Relaxed point defects in Cu2HgSnTe4 (I-42m)

Each is one defect in a periodic cell, named by the atoms that it adds and removes. Nearby atoms may have rearranged, and its site needn't be the most stable one. Unless it was free, the lattice is the bulk crystal's, which may come from another functional.

One Te vacancy (Cu12Hg6Sn6Te23), relaxed in r2SCAN+rVV10:
47
Lattice="3.1101 -9.3303 -6.1475 3.1101 9.3303 -6.1475 12.4404 24.8808 0" pbc="T T T"
Te 7.89 4.771 -10.607
Te 14.046 17.084 -10.547
Cu 6.126 3.39 -9.47
Cu 9.414 12.513 -9.291
Cu 12.398 15.495 -9.316
Cu 15.589 18.696 -9.254
Cu 15.639 24.922 -9.154
Cu 9.441 6.215 -9.127
Hg 8.08 1.854 -8.394
Te 4.66 4.717 -7.883
Te 7.776 7.766 -7.907
Te 10.961 10.948 -7.919
Te 7.864 14.041 -7.918
Te 14.001 14.002 -7.929
Te 10.959 17.113 -7.886
Te 14.019 20.232 -7.91
Te 14.012 26.463 -7.894
Te 4.829 -1.413 -7.808
Sn 6.554 0.29 -6.248
Hg 9.431 9.303 -6.209
Sn 6.289 12.489 -6.202
Hg 15.564 21.893 -6.213
Sn 12.406 24.847 -6.224
Hg 3.162 3.058 -6.082
Sn 6.31 6.168 -6.106
Sn 12.475 12.489 -6.131
Hg 9.33 15.626 -6.068
Sn 12.42 18.765 -6.112
Te 7.93 4.53 -4.6
Te 10.757 20.357 -4.597
Te 7.9 10.993 -4.451
Te 4.763 1.522 -4.382
Te 4.721 7.798 -4.419
Te 10.959 14.051 -4.352
Te 14.021 17.157 -4.414
Te 13.968 23.362 -4.41
Te 14.043 29.618 -4.386
Te 7.773 17.177 -4.345
Cu 6.508 9.233 -3.325
Cu 12.383 21.721 -3.163
Cu 3.129 0.001 -3.094
Cu 9.431 18.729 -3.128
Cu 3.153 6.288 -3.026
Cu 9.362 12.569 -2.998
Te 1.613 1.603 -1.78
Te 7.671 13.874 -1.605
Hg 0.023 0.021 -0.038
